Relaxed structures: Co(0001) on LaAlO3(11−20) (rhombohedral perovskite structure)

The metal film is strained to fit the substrate, and the learned potential PET-MAD placed it. DFT then relaxed the substrate's upper half and the film's two nearest planes, with the rest of the film rigid.

The substrate's slab alone (24 Al, 24 La and 72 O atoms), relaxed in r2SCAN+rVV10:
120
Lattice="-7.5501 -5.3435 0 7.591 -10.6871 0 0 0 28.5756" pbc="T T F"
O 0.052 -12.362 5.5
O -3.779 -9.016 5.5
O 3.785 -9.016 5.5
O 0.038 -7.019 5.5
O -3.793 -3.673 5.5
O 0.024 -1.675 5.5
O -1.864 -10.689 6.412
O 5.7 -10.689 6.412
La -1.871 -8.017 6.418
La 5.693 -8.017 6.418
O -1.878 -5.346 6.412
La -1.884 -2.674 6.418
La 1.925 -13.361 6.457
O 1.918 -10.688 6.539
La 1.911 -8.018 6.457
O -5.66 -5.345 6.539
O 1.904 -5.345 6.539
La 1.898 -2.674 6.457
Al 0.009 -10.907 6.594
Al -3.737 -10.471 6.594
Al 3.827 -10.471 6.594
Al -0.005 -5.563 6.594
Al -3.751 -5.128 6.594
Al -0.018 -0.22 6.594
O -0.016 -14.601 7.616
O 3.864 -12.12 7.615
O -0.029 -9.258 7.616
O -3.713 -6.776 7.615
O 3.851 -6.776 7.615
O -0.043 -3.914 7.616
O -0.037 -11.887 8.091
O -3.692 -9.49 8.091
O 3.872 -9.49 8.091
O -0.05 -6.543 8.091
O -3.705 -4.147 8.091
O -0.064 -1.2 8.091
O 1.925 -13.36 9.063
O 1.911 -8.016 9.063
O 1.897 -2.672 9.063
Al 0.046 -13.366 9.187
Al 3.803 -13.354 9.187
La -1.864 -10.688 9.22
La 1.918 -10.688 9.209
La 5.7 -10.688 9.22
Al -3.774 -8.01 9.187
Al 0.033 -8.022 9.187
Al 3.789 -8.01 9.187
La -5.66 -5.345 9.209
La -1.877 -5.345 9.22
La 1.904 -5.345 9.209
Al 0.019 -2.679 9.187
O -1.871 -8.016 9.293
O 5.693 -8.016 9.293
O -1.885 -2.672 9.293
O 0.143 -14.769 10.464
O 3.707 -11.948 10.464
O 0.13 -9.426 10.464
O -3.871 -6.605 10.464
O 3.693 -6.605 10.464
O 0.116 -4.082 10.464
O 0.136 -12.098 10.614
O -3.864 -9.277 10.614
O 3.7 -9.277 10.614
O 0.123 -6.754 10.614
O -3.878 -3.933 10.614
O 0.109 -1.411 10.614
O -1.864 -10.688 11.786
O 5.7 -10.688 11.786
O -1.878 -5.344 11.786
La 1.925 -13.36 11.869
Al 0.04 -10.694 11.891
Al 3.796 -10.682 11.891
La -1.871 -8.017 11.858
La 1.911 -8.017 11.869
La 5.692 -8.017 11.858
Al -7.537 -5.35 11.891
Al 0.026 -5.35 11.891
Al -3.781 -5.338 11.891
Al 3.782 -5.338 11.891
La -1.885 -2.673 11.858
La 1.898 -2.673 11.869
O 1.918 -10.687 12.015
O -5.659 -5.344 12.015
O 1.904 -5.344 12.015
O -0.03 -14.558 12.986
O 3.879 -12.162 12.986
O -0.044 -9.214 12.986
O -3.699 -6.818 12.986
O 3.865 -6.819 12.986
O -0.057 -3.871 12.986
O -0.022 -11.929 13.463
O -3.706 -9.448 13.462
O 3.858 -9.448 13.462
O -0.035 -6.585 13.463
O -3.72 -4.104 13.462
O -0.049 -1.242 13.463
Al 0.016 -13.578 14.483
O 1.925 -13.361 14.538
Al 3.833 -13.142 14.483
Al 0.002 -8.235 14.483
O 1.911 -8.018 14.538
Al -3.744 -7.799 14.483
Al 3.82 -7.799 14.483
Al -0.012 -2.891 14.483
O 1.897 -2.674 14.538
La 1.918 -10.688 14.621
La -5.66 -5.345 14.621
La 1.904 -5.345 14.621
La -1.864 -10.689 14.659
La 5.7 -10.689 14.659
O -1.871 -8.016 14.664
O 5.693 -8.016 14.664
La -1.878 -5.346 14.659
O -1.885 -2.672 14.664
O 0.057 -15.033 15.577
O 3.791 -11.688 15.577
O 0.044 -9.69 15.577
O -3.786 -6.344 15.577
O 3.777 -6.345 15.577
O 0.03 -4.346 15.577

The strained film alone (88 Co atoms), relaxed in r2SCAN+rVV10:
88
Lattice="-7.5501 -5.3435 0 7.591 -10.6871 0 0 0 28.5756" pbc="T T F"
Co 0.428 -14.105 17.966
Co 4.55 -12.647 17.966
Co 2.142 -12.162 17.966
Co -0.266 -11.676 17.966
Co -2.674 -11.19 17.966
Co 6.264 -10.704 17.966
Co 3.856 -10.219 17.966
Co 1.448 -9.733 17.966
Co -0.96 -9.247 17.966
Co -3.368 -8.761 17.966
Co 5.57 -8.276 17.966
Co 3.162 -7.79 17.966
Co 0.754 -7.304 17.966
Co -1.654 -6.818 17.966
Co -4.062 -6.332 17.966
Co -6.469 -5.847 17.966
Co 2.468 -5.361 17.966
Co 0.06 -4.875 17.966
Co -2.348 -4.389 17.966
Co -4.755 -3.904 17.966
Co 1.774 -2.932 17.966
Co -0.633 -2.446 17.966
Co 0.055 -15.497 19.862
Co 1.769 -13.554 19.862
Co -0.639 -13.068 19.862
Co 3.483 -11.611 19.862
Co 1.075 -11.125 19.862
Co -1.333 -10.639 19.862
Co -3.741 -10.154 19.862
Co 5.197 -9.668 19.862
Co 2.789 -9.182 19.862
Co 0.381 -8.696 19.862
Co -2.027 -8.21 19.862
Co -4.435 -7.725 19.862
Co 4.503 -7.239 19.862
Co 2.095 -6.753 19.862
Co -0.313 -6.267 19.862
Co -2.721 -5.782 19.862
Co -5.128 -5.296 19.862
Co 1.401 -4.324 19.862
Co -1.007 -3.838 19.862
Co -3.414 -3.353 19.862
Co 0.708 -1.895 19.862
Co -1.7 -1.41 19.862
Co 0.418 -14.104 21.866
Co 4.54 -12.647 21.866
Co 2.132 -12.161 21.866
Co -0.276 -11.675 21.866
Co -2.684 -11.19 21.866
Co 6.254 -10.704 21.866
Co 3.846 -10.218 21.866
Co 1.438 -9.732 21.866
Co -0.969 -9.247 21.866
Co -3.377 -8.761 21.866
Co 5.56 -8.275 21.866
Co 3.153 -7.789 21.866
Co 0.745 -7.303 21.866
Co -1.663 -6.818 21.866
Co -4.071 -6.332 21.866
Co -6.479 -5.846 21.866
Co 2.459 -5.36 21.866
Co 0.051 -4.875 21.866
Co -2.357 -4.389 21.866
Co -4.765 -3.903 21.866
Co 1.765 -2.931 21.866
Co -0.643 -2.446 21.866
Co 0.078 -15.562 23.87
Co 1.792 -13.619 23.87
Co -0.616 -13.133 23.87
Co 3.506 -11.675 23.87
Co 1.098 -11.19 23.87
Co -1.31 -10.704 23.87
Co -3.717 -10.218 23.87
Co 5.22 -9.732 23.87
Co 2.812 -9.247 23.87
Co 0.405 -8.761 23.87
Co -2.003 -8.275 23.87
Co -4.411 -7.789 23.87
Co 4.526 -7.303 23.87
Co 2.119 -6.818 23.87
Co -0.289 -6.332 23.87
Co -2.697 -5.846 23.87
Co -5.105 -5.36 23.87
Co 1.425 -4.389 23.87
Co -0.983 -3.903 23.87
Co -3.391 -3.417 23.87
Co 0.731 -1.96 23.87
Co -1.677 -1.474 23.87
